Relaxed crystal structures

Fe5Co2 (R-3m), relaxed in OFR2:
{"group": "R-3m", "cell": {"a": 3.982, "c": 17.068}, "sites": [["Fe", "3a", 0, 0, 0], ["Fe", "6c", 0, 0, 0.1438], ["Fe", "6c", 0, 0, 0.4278], ["Co", "6c", 0, 0, 0.2859]]}

Fe6Ni5Rh (Cmmm), relaxed in r2SCAN:
{"group": "Cmmm", "cell": {"a": 3.611, "b": 10.838, "c": 7.071}, "sites": [["Fe", "4k", 0, 0, 0.243], ["Fe", "8n", 0, 0.3309, 0.2465], ["Ni", "2b", 0.5, 0, 0], ["Ni", "4i", 0, 0.1667, 0], ["Ni", "4j", 0, 0.1708, 0.5], ["Rh", "2c", 0.5, 0, 0.5]]}

Fe3Si (Pm-3n), relaxed in r2SCAN:
{"group": "Pm-3n", "cell": {"a": 4.529}, "sites": [["Fe", "6c", 0.25, 0, 0.5], ["Si", "2a", 0, 0, 0]]}
